Relaxed structures: amorphous Sb40Se45Te15

A learned potential made each cell by melting and quenching, and DFT then relaxed it at 0 K.

A cell of the glass, with its volume free (Sb40Se45Te15), relaxed in r2SCAN+rVV10:
100
Lattice="14.7197 0 0 0 14.7197 0 0 0 14.7197" pbc="T T T"
Se 11.379 13.536 0.114
Sb 13.658 1.252 0.307
Sb 6.513 4.018 0.31
Sb 3.908 7.126 0.529
Se 6.548 9.852 0.492
Se 0.898 2.997 0.602
Se 10.53 9.51 0.753
Sb 13.225 11.908 0.886
Se 4.982 2.134 1.246
Te 4.396 13.404 1.451
Se 8.301 0.819 1.581
Sb 8.388 8.162 1.571
Se 1.652 6.483 1.66
Te 0.432 13.923 1.743
Sb 9.09 3.287 1.873
Se 5.634 6.027 2.124
Te 12.75 5.705 2.306
Se 8.536 12.172 2.526
Sb 10.227 14.147 2.722
Sb 0.138 3.907 2.941
Se 13.109 1.93 3.401
Sb 4.205 3.508 3.384
Se 3.669 8.904 3.383
Se 12.612 11.612 3.43
Sb 5.468 10.76 3.522
Sb 14.026 9.416 3.648
Te 9.532 6.404 3.986
Sb 11.197 3.844 4.139
Se 3.152 1.186 4.301
Te 6.949 3.364 4.314
Sb 6.726 0.494 4.483
Sb 2.404 12.744 4.812
Te 7.698 9.591 4.929
Sb 6.853 6.904 4.975
Se 1.134 6.947 5.134
Se 9.075 14.644 5.229
Se 12.378 8.692 5.456
Se 0.776 10.654 5.573
Sb 14.401 0.487 5.717
Se 4.571 11.79 5.806
Sb 2.73 8.884 5.944
Se 0.616 2.896 6.32
Se 4.016 4.356 6.44
Se 12.613 4.946 6.427
Se 11.42 12.479 6.695
Te 9.693 3.082 6.777
Sb 3.133 1.868 6.86
Sb 13.993 7.161 6.937
Se 5.882 0.725 7.033
Sb 10.019 5.855 7.016
Te 1.71 13.727 7.34
Sb 6.341 3.427 7.431
Se 12.555 0.798 7.474
Se 7.166 6.314 7.48
Sb 10.272 10.343 7.59
Te 7.986 11.74 8.474
Sb 14.098 3.131 8.753
Se 5.371 9.543 8.845
Sb 12.745 13.124 8.82
Se 1.056 5.215 8.861
Te 1.453 8.97 8.948
Sb 8.781 14.409 8.857
Se 12.112 10.183 9.537
Se 1.091 1.298 9.646
Sb 8.145 8.203 9.63
Se 5.136 3.249 9.837
Te 10.748 6.654 9.782
Sb 3.808 7.707 9.899
Sb 4.762 0.741 10.142
Se 10.833 13.837 10.426
Sb 14.526 6.708 10.599
Se 10.262 2.465 10.758
Se 6.879 6.251 10.761
Se 7.137 14.501 10.945
Sb 5.155 11.117 11.04
Te 2.573 12.378 10.972
Te 13.222 4.368 11.873
Sb 10.383 4.764 11.93
Sb 1.573 2.356 11.975
Se 8.279 9.493 11.956
Sb 11.336 10.888 11.953
Se 4.001 9.028 12.18
Sb 1.042 10.243 12.228
Se 13.691 11.959 12.285
Se 1.714 6.485 12.376
Se 3.854 1.183 12.573
Se 14.584 0.53 12.69
Se 7.273 2.91 12.779
Sb 9.352 1.396 12.993
Sb 6.684 7.626 12.989
Te 4.481 5.093 13.308
Sb 11.406 8.258 13.323
Te 6.072 13.388 13.953
Se 13.841 8.547 14.198
Sb 2.269 13.312 14.262
Sb 14.649 6.026 14.375
Se 8.605 6.369 14.39
Se 10.765 3.067 14.526
Se 1.86 10.772 14.674
Sb 8.347 11.702 14.682

A cell of the glass, with its volume free (Sb40Se45Te15), relaxed in r2SCAN+rVV10:
100
Lattice="14.5926 0 0 0 14.5926 0 0 0 14.5926" pbc="T T T"
Te 2.84 6.347 0.087
Te 7.544 8.566 0.204
Sb 3.45 0.131 0.377
Se 12.379 0.791 0.847
Sb 6.769 11.262 1.089
Se 4.243 2.516 1.306
Se 0.357 8.7 1.358
Sb 6.949 4.341 1.503
Se 0.595 12.725 1.498
Sb 14.301 2.614 1.573
Se 9.279 5.665 1.591
Te 10.492 13.132 1.692
Sb 8.364 0.391 1.788
Sb 13.11 10.552 1.84
Sb 10.791 3.456 1.898
Se 11.328 8.463 1.971
Sb 3.271 9.512 2.193
Se 5.818 6.535 2.394
Sb 13.313 6.796 2.437
Se 4.502 13.383 2.395
Se 8.877 11.358 2.693
Te 1.691 4.913 3.112
Se 5.674 10.038 3.156
Se 0.684 0.934 3.311
Sb 2.381 12.116 3.28
Se 9.261 2.103 3.524
Se 12.396 3.971 3.929
Sb 8.614 8.352 4.271
Se 3.862 1.921 4.64
Se 3.079 8.461 4.606
Sb 4.928 5.934 4.734
Se 13.791 8.203 4.792
Se 10.116 6.274 4.888
Sb 1.457 2.762 5.044
Sb 12.389 14.502 5.084
Se 6.75 3.933 5.167
Se 13.781 12.307 5.294
Se 6.772 14.584 5.336
Sb 1.244 6.727 5.41
Sb 6.73 11.918 5.544
Se 9.97 10.015 5.819
Te 6.582 7.859 6.231
Se 4.162 11.812 6.159
Sb 11.183 3.355 6.362
Se 10.307 13.489 6.456
Sb 8.717 0.914 6.812
Sb 5.171 2.592 6.832
Sb 11.806 7.401 6.766
Se 13.346 1.308 7.075
Sb 8.656 5.141 7.052
Se 3.294 4.389 7.369
Te 13.284 4.993 7.41
Te 1.785 14.536 7.369
Sb 12.514 11.451 7.471
Te 2.462 8.134 8.1
Se 13.848 9.262 8.133
Se 7.251 11.753 8.145
Sb 8.752 9.569 8.173
Sb 4.663 10.161 8.189
Sb 4.254 13.949 8.618
Sb 4.529 6.306 8.682
Sb 1.434 2.151 9.035
Se 10.051 6.709 8.95
Se 6.918 4.15 9.064
Se 7.9 0.17 9.18
Se 10.552 2.78 9.342
Se 13.853 12.668 9.387
Sb 12.062 0.129 9.53
Se 3.34 11.731 9.803
Te 10.41 11.043 9.947
Sb 11.565 5.134 10.417
Sb 8.195 2.421 10.465
Te 3.602 1.346 10.621
Te 6.803 8.842 10.735
Sb 13.324 9.988 10.674
Se 13.929 1.53 10.797
Te 1.136 5.237 10.811
Se 3.638 5.637 11.045
Te 1.544 9.177 11.497
Se 12.484 7.574 11.606
Sb 5.859 12.015 11.924
Se 10.932 14.252 12.035
Se 9.624 5.028 12.221
Sb 9.051 9.616 12.302
Se 1.841 13.168 12.32
Sb 0.363 6.993 12.987
Se 8.269 11.984 13.028
Sb 14.318 14.515 13.024
Sb 5.226 8.065 13.196
Sb 11.24 1.868 13.283
Te 5.83 14.512 13.393
Se 6.37 4.902 13.584
Sb 3.913 3.886 13.665
Se 4.425 10.633 13.693
Te 12.882 11.3 13.664
Sb 1.185 11.06 13.764
Se 1.017 2.075 13.917
Sb 10.815 6.684 13.885
Se 8.824 1.962 14.343
Se 12.842 5.219 14.526

A cell of the glass, with its volume free (Sb40Se45Te15), relaxed in r2SCAN+rVV10:
100
Lattice="14.7123 0 0 0 14.7123 0 0 0 14.7123" pbc="T T T"
Sb 9.387 2.46 0.094
Se 5.52 7.483 0.116
Se 2.201 11.57 0.102
Sb 3.211 6.15 0.286
Se 11.279 0.554 0.397
Se 0.794 0.114 0.85
Se 6.676 1.154 0.886
Sb 14.453 11.453 0.94
Te 14.304 8.611 1.022
Te 0.465 4.576 1.129
Sb 11.265 7.519 1.123
Se 8.654 7.042 1.27
Se 4.876 4.163 1.462
Sb 8.309 9.479 2.026
Se 8.676 12.904 2.119
Se 10.879 9.874 2.203
Sb 11.945 3.892 2.287
Se 5.204 10.882 2.313
Sb 3.47 2.104 2.381
Se 2.804 7.392 2.543
Sb 3.021 12.277 2.469
Se 9.372 3.196 2.626
Sb 10.421 0.023 2.795
Sb 13.966 0.699 2.914
Se 12.532 13.139 3.08
Se 12.036 6.201 3.378
Te 1.307 3.486 3.582
Sb 5.179 7.763 3.595
Te 1.262 10.468 3.824
Sb 6.877 13.425 3.97
Se 5.084 1.88 4.397
Se 4.751 5.404 4.788
Se 0.902 14.567 4.806
Sb 8.857 5.733 4.933
Se 8.038 0.798 5.205
Se 8.175 8.232 5.197
Te 11.845 2.074 5.355
Sb 14.266 12.075 5.552
Se 1.117 6.993 5.733
Te 4.293 9.279 5.854
Te 12.525 9.538 6.001
Te 7.978 11.78 6.038
Sb 10.314 14.451 6.268
Sb 6.63 4.523 6.367
Se 4.415 13.496 6.382
Sb 3.554 1.249 6.497
Sb 14.19 1.227 6.752
Te 10.821 5.706 6.926
Sb 0.032 5.028 7.113
Sb 3.406 6.663 7.163
Sb 6.885 8.964 7.364
Se 1.408 11.649 7.427
Sb 6.727 14.064 7.549
Se 12.962 13.884 7.726
Sb 0.013 8.756 7.887
Se 2.235 4.294 8.261
Sb 11.44 10.82 8.358
Se 9.388 0.693 8.473
Te 6.446 6.339 8.514
Te 5.364 1.984 8.653
Te 9.777 8.605 8.934
Se 1.865 0.213 9.02
Se 13.729 6.56 8.972
Te 12.553 2.966 9.127
Sb 9.911 4.181 9.17
Se 2.594 8.227 9.284
Sb 4.08 10.892 9.421
Sb 0.412 12.671 9.632
Se 13.397 10.113 9.907
Se 6.063 12.754 9.943
Sb 11.521 0.505 10.231
Sb 0.713 2.041 10.51
Sb 4.639 0.074 10.785
Se 10.771 5.822 11.044
Sb 2.094 6.325 11.1
Te 5.758 9.445 11.123
Se 2.396 11.73 11.161
Te 9.908 12.194 11.306
Sb 8.894 9.535 11.508
Se 6.891 1.064 11.785
Se 10.126 2.129 11.795
Se 4.436 5.199 11.758
Se 14.005 0.339 11.863
Sb 12.181 3.937 12.177
Sb 6.454 6.611 12.574
Se 2.032 2.582 12.759
Se 2.275 8.212 12.937
Sb 14.295 8.355 12.926
Se 14.259 5.749 13.02
Se 11.097 8.854 13.026
Se 13.663 11.762 13.129
Se 7.527 4.303 13.312
Se 4.946 13.163 13.669
Sb 11.193 11.35 13.782
Sb 7.345 14.035 13.768
Sb 5.493 2.772 13.855
Sb 14.559 2.063 14.096
Sb 5.208 10.513 14.22
Se 7.819 10.562 14.322
Se 10.993 4.637 14.549

A cell of the glass, with its volume free (Sb40Se45Te15), relaxed in r2SCAN+rVV10:
100
Lattice="14.7344 0 0 0 14.7344 0 0 0 14.7344" pbc="T T T"
Se 3.126 3.775 0.066
Se 9.033 3.778 0.138
Sb 10.859 7.933 0.124
Se 11.895 1.705 0.198
Sb 6.635 2.256 0.428
Se 0.538 6.68 0.485
Sb 7.169 9.869 0.771
Se 8.289 0.307 0.885
Sb 14.137 2.788 0.892
Sb 3.071 6.212 0.924
Se 2.943 9.662 1.146
Se 0.766 0.43 1.155
Se 4.559 0.54 1.159
Se 12 9.755 1.629
Sb 2.585 12.302 1.565
Se 8.814 7.268 1.697
Te 12.334 5.633 1.856
Sb 6.515 13.45 1.88
Se 11.948 13.528 2.093
Sb 9.697 4.788 2.427
Sb 2.264 3.058 2.494
Se 0.28 11.645 2.479
Se 8.689 11.715 2.507
Se 6.34 3.476 2.745
Sb 14.253 14.061 3.202
Se 2.746 5.47 3.423
Te 5.15 10.263 3.552
Sb 4.642 1.586 3.668
Se 10.317 1.921 3.784
Sb 11.754 8.509 3.847
Sb 10.509 14.014 4.177
Se 14.349 8.404 4.384
Sb 6.662 7.254 4.483
Se 6.789 0.045 4.565
Sb 14.319 5.457 4.593
Te 0.049 2.483 4.715
Te 2.758 13.929 4.665
Sb 7.456 11.363 4.802
Se 8.471 9.019 5.248
Sb 7.821 2.512 5.312
Se 11.641 10.763 5.307
Sb 3.267 11.273 5.513
Se 11.942 5.303 5.73
Sb 11.975 2.182 6.01
Se 12.364 14.256 6.014
Te 8.378 5.594 6.114
Se 4.734 7.292 6.205
Te 5.037 2.942 6.395
Sb 13.97 10.157 6.35
Sb 4.862 14.432 6.948
Se 0.831 5.793 6.99
Se 5.068 11.756 7.256
Sb 1.131 3.212 7.447
Te 9.461 1.432 7.549
Sb 6.104 5.859 7.926
Se 12.91 8.583 8.112
Sb 9.299 11.648 8.071
Sb 12.908 5.463 8.225
Sb 9.695 8.703 8.189
Se 13.477 2.824 8.535
Te 2.108 9.399 8.513
Te 2.503 0.332 8.582
Se 6.538 0.226 9.005
Te 6.957 8.433 8.979
Se 11.557 12.358 9.122
Te 0.783 11.769 9.185
Sb 8.275 3.319 9.355
Te 10.414 5.104 9.714
Sb 4.255 2.248 10.027
Se 1.826 3.313 10.349
Sb 14.62 8.976 10.258
Se 7.914 11.599 10.285
Te 4.186 6.653 10.505
Se 10.599 8.772 10.717
Se 14.369 6.26 10.816
Se 4.44 11.986 10.755
Sb 11.498 1.06 10.978
Sb 2.346 13.608 11.075
Se 14.064 14.554 11.181
Sb 6.394 13.804 11.324
Sb 10.744 11.493 11.449
Te 8.626 1.836 11.714
Te 5.588 4.676 11.816
Sb 8.099 8.758 11.809
Sb 1.872 5.473 11.86
Se 4.221 0.814 12.186
Se 1.94 8.752 12.42
Se 8.934 6.4 12.627
Se 13.064 10.939 12.635
Sb 11.973 3.302 12.858
Se 10.798 14.1 12.855
Se 14.612 3.212 13.145
Sb 3.817 10.596 13.182
Sb 13.349 13.449 13.394
Se 5.794 8.29 13.723
Se 1.831 12.327 13.737
Se 9.351 10.085 14.042
Sb 7.025 5.924 14.278
Se 6.179 12.023 14.32
Sb 0.612 9.237 14.628

A cell of the glass, with its volume free (Sb40Se45Te15), relaxed in r2SCAN+rVV10:
100
Lattice="14.7131 0 0 0 14.7131 0 0 0 14.7131" pbc="T T T"
Te 6.827 0.282 0.118
Sb 9.824 9.701 0.277
Se 7.988 7.641 0.412
Sb 12.64 14.64 0.399
Se 11.207 12.455 0.704
Sb 14.225 7.379 0.81
Se 0.349 13.816 0.811
Se 3.745 12.665 0.968
Te 5.146 4.105 1.175
Sb 6.528 12.117 1.274
Sb 12.241 3.694 1.391
Sb 1.012 1.613 1.502
Sb 13.114 10.994 1.88
Te 2.256 4.588 2.233
Se 11.823 8.833 2.346
Se 0.993 9.089 2.259
Se 8.783 10.711 2.424
Sb 6.155 1.501 2.613
Sb 3.56 7.583 2.722
Te 14.215 5.472 2.948
Se 12.432 0.878 2.98
Se 8.574 2.353 3.126
Sb 7.813 8.028 3.058
Te 5.144 9.951 3.152
Se 9.569 5.966 3.263
Te 5.816 5.704 3.362
Sb 9.993 14.627 3.538
Se 2.904 0.78 3.817
Te 6.554 13.369 3.848
Sb 3.651 12.972 4.026
Sb 14.165 13.397 4.325
Te 11.666 12.155 4.698
Sb 0.412 8.497 4.787
Se 11.546 3.715 4.935
Sb 11.113 6.805 5.123
Se 9.777 9.115 5.534
Se 2.692 7.613 5.554
Te 0.884 11.154 5.682
Te 1.072 3.776 5.873
Se 10.077 0.336 6.086
Sb 9.382 2.863 6.168
Se 6.162 7.633 6.34
Sb 2.255 1.251 6.359
Sb 4.834 10.066 6.433
Se 3.87 13.066 6.704
Te 7.444 11.271 6.827
Sb 13.208 2.985 6.942
Te 14.522 14.559 6.913
Se 9.516 5.952 7.129
Sb 6.193 14.287 7.097
Se 5.497 2.055 7.38
Sb 12.699 9.057 7.444
Sb 8.396 8.496 7.633
Se 13.267 5.566 7.743
Sb 12.69 11.983 7.678
Sb 4.579 5.801 7.831
Se 10.623 2.814 8.579
Se 0.312 8.687 8.647
Se 10.454 12.669 8.884
Se 4.801 9.848 9.126
Se 6.783 5.295 9.187
Sb 11.107 5.451 9.22
Sb 3.898 2.842 9.497
Se 11.31 8.551 9.545
Se 2.49 0.634 9.627
Se 5.899 13.828 9.625
Sb 0.672 5.061 9.745
Sb 6.809 11.391 9.775
Se 13.915 2.864 9.982
Se 3.6 6.768 9.964
Se 13.894 11.932 10.131
Sb 7.642 2.313 10.155
Sb 2.884 11.592 10.589
Sb 13.882 9.017 10.949
Sb 11.565 12.359 11.208
Sb 0.929 1.642 11.516
Se 5.422 2.378 11.536
Sb 5.797 5.945 11.517
Se 7.212 8.148 11.514
Te 8.856 0.168 11.563
Se 2.306 3.856 11.621
Se 1.962 9.342 11.68
Te 8.685 4.541 11.798
Te 13.933 6.237 11.829
Se 12.712 14.657 11.935
Sb 10.989 1.901 12.102
Se 5.047 11.624 12.093
Se 1.605 12.95 12.58
Se 8.197 11.173 13.338
Sb 6.283 9.426 13.558
Sb 4.078 14.245 13.669
Se 13.811 10.267 14.016
Sb 1.671 10.711 13.974
Se 14.068 2.835 14.436
Se 11.313 5.48 14.369
Sb 1.853 5.895 14.388
Se 2.981 1.798 14.528
Se 10.261 1.926 14.676
Sb 9.022 4.294 14.652
Se 3.74 7.678 14.662

A cell of the glass, with its volume free (Sb40Se45Te15), relaxed in r2SCAN+rVV10:
100
Lattice="14.8508 0 0 0 14.8508 0 0 0 14.8508" pbc="T T T"
Sb 3.136 6.304 0.201
Se 5.726 6.599 0.189
Se 3.226 9.599 0.248
Sb 10.716 6.571 0.288
Sb 5.821 9.206 0.558
Te 11.654 1.83 0.723
Se 7.112 12.593 0.958
Te 9.173 8.774 1.095
Se 14.259 13.913 1.113
Se 10.978 12.302 1.304
Sb 9.127 2.963 1.402
Sb 14.337 10.669 1.467
Sb 6.335 0.118 1.646
Te 13.893 7.782 1.567
Te 1.052 2.67 2.096
Sb 1.647 14.739 2.233
Sb 2.05 9.65 2.564
Se 10.601 5.561 2.688
Sb 12.935 4.199 2.785
Se 2.696 6.101 2.805
Se 5.851 9.097 3.141
Sb 7.795 7.324 3.195
Sb 9.152 11.931 3.19
Sb 4.051 4.031 3.618
Se 2.899 11.95 3.569
Te 8.993 14.751 3.755
Sb 12.808 9.036 3.871
Se 11.592 2.624 4.377
Sb 11.858 14.394 4.352
Te 0.298 0.031 4.72
Te 7.469 3.28 4.994
Se 11.155 11.876 4.981
Se 13.731 5.343 5.059
Se 9.032 8.531 5.116
Sb 0.849 12.078 5.227
Sb 11.318 6.982 5.337
Se 6.449 11.875 5.317
Te 5.759 5.468 5.413
Se 0.094 9.008 5.379
Se 2.262 3.451 5.452
Sb 1.377 6.712 5.627
Se 3.623 8.309 6.061
Sb 13.45 2.606 6.431
Sb 7.296 14.077 6.468
Sb 2.925 1.231 6.748
Se 12.081 0.242 6.865
Sb 10.242 4.344 6.947
Sb 6.643 9.801 6.87
Se 2.474 12.367 7.203
Te 8.307 2.29 7.426
Se 12.301 8.048 7.579
Sb 9.836 12.964 7.551
Se 13.533 11.951 7.747
Se 4.832 2.437 8.051
Se 8.887 10.582 8.082
Se 0.775 6.39 8.163
Se 12.241 3.745 8.472
Se 8.859 6.017 8.501
Se 5.709 13.506 8.54
Te 0.924 2.108 8.575
Sb 2.675 4.565 8.572
Sb 3.3 8.573 8.594
Sb 0.654 13.315 8.847
Se 4.926 6.559 9.016
Se 5.175 10.323 8.986
Sb 14.408 9.852 9.091
Sb 10.453 8.181 9.415
Sb 5.603 0.779 9.996
Se 9.163 14.095 9.951
Se 12.254 10.276 10.552
Sb 7.67 12.065 10.642
Se 3.147 0.042 10.723
Se 0.973 11.513 10.694
Sb 11.909 0.286 10.924
Sb 8.763 5.031 11.049
Se 2.429 4.688 11.204
Se 11.592 6.595 11.246
Sb 14.784 5.339 11.408
Te 6.145 4.033 11.551
Sb 4.09 12.624 11.617
Sb 5.173 6.653 11.656
Te 7.88 7.603 11.801
Se 0.318 7.928 11.779
Se 10.039 1.794 11.899
Se 13.762 1.891 12.073
Se 6.365 13.695 12.314
Sb 12.74 8.615 12.526
Te 9.147 10.861 12.828
Se 12.057 13.313 12.799
Sb 11.827 3.27 13.132
Sb 14.668 13.427 13.401
Se 0.02 10.813 13.769
Se 0.007 4.909 14.031
Sb 1.53 2.758 14.152
Te 3.059 12.943 14.267
Se 3.862 3.915 14.431
Se 8.908 4.773 14.359
Sb 9.35 13.234 14.351
Te 4.139 0.563 14.579
Se 7.552 1.524 14.711
